Relaxed point defects in MoSe2 (P63/mmc)

Each is one defect in a periodic cell, named by the atoms that it adds and removes. Nearby atoms may have rearranged, and its site needn't be the most stable one. Unless it was free, the lattice is the bulk crystal's, which may come from another functional.

One Se vacancy (Mo24Se47), relaxed in HSE06+D3(BJ):
71
Lattice="-9.7198 -5.6118 0 9.7198 -5.6118 0 0 0 12.5722" pbc="T T T"
Se -4.88 -6.535 1.44
Se 4.88 -6.535 1.44
Se 0 -3.764 1.44
Se -3.24 -3.741 1.427
Se 3.24 -3.741 1.427
Se -3.146 -9.347 1.457
Se 3.146 -9.347 1.457
Se -1.578 -6.631 1.457
Se 1.578 -6.631 1.457
Se -8.152 -6.468 1.457
Se 8.152 -6.468 1.457
Mo 0 -11.134 3.149
Mo -1.543 -8.462 3.149
Mo 1.543 -8.462 3.149
Mo -4.849 -8.417 3.076
Mo 4.849 -8.417 3.076
Mo -6.511 -5.594 3.101
Mo -3.235 -5.621 3.076
Mo 0 -5.647 3.101
Mo 3.235 -5.621 3.076
Mo 6.511 -5.594 3.101
Mo -1.614 -2.796 3.076
Mo 1.614 -2.796 3.076
Se -4.862 -6.546 4.724
Se 4.862 -6.546 4.724
Se -3.24 -3.741 4.721
Se 0 -3.743 4.724
Se 3.24 -3.741 4.721
Se 0 -9.353 4.845
Se -3.227 -9.332 4.753
Se 3.227 -9.332 4.753
Se -1.631 -6.569 4.753
Se 1.631 -6.569 4.753
Se -1.595 -0.934 4.753
Se 1.595 -0.934 4.753
Se -3.244 -7.48 7.755
Se 0 -7.479 7.755
Se 3.244 -7.48 7.755
Se -8.097 -4.678 7.755
Se -4.862 -4.676 7.756
Se -1.619 -4.679 7.756
Se 1.619 -4.679 7.756
Se 4.862 -4.676 7.756
Se 8.097 -4.678 7.755
Se -3.238 -1.869 7.756
Se 0 -1.875 7.755
Se 3.238 -1.869 7.756
Mo -1.62 -8.418 9.402
Mo 1.62 -8.418 9.402
Mo -6.484 -5.609 9.411
Mo -3.242 -5.611 9.408
Mo 0 -5.617 9.411
Mo 3.242 -5.611 9.408
Mo 6.484 -5.609 9.411
Mo -4.858 -2.804 9.408
Mo -1.62 -2.808 9.408
Mo 1.62 -2.808 9.408
Mo 4.858 -2.804 9.408
Mo 0 0 9.402
Se -1.608 -10.281 11.062
Se 1.608 -10.281 11.062
Se -3.24 -7.482 11.057
Se 0 -7.496 11.062
Se 3.24 -7.482 11.057
Se -4.863 -4.673 11.059
Se -1.621 -4.681 11.059
Se 1.621 -4.681 11.059
Se 4.863 -4.673 11.059
Se -3.236 -1.869 11.059
Se 0 -1.871 11.057
Se 3.236 -1.869 11.059
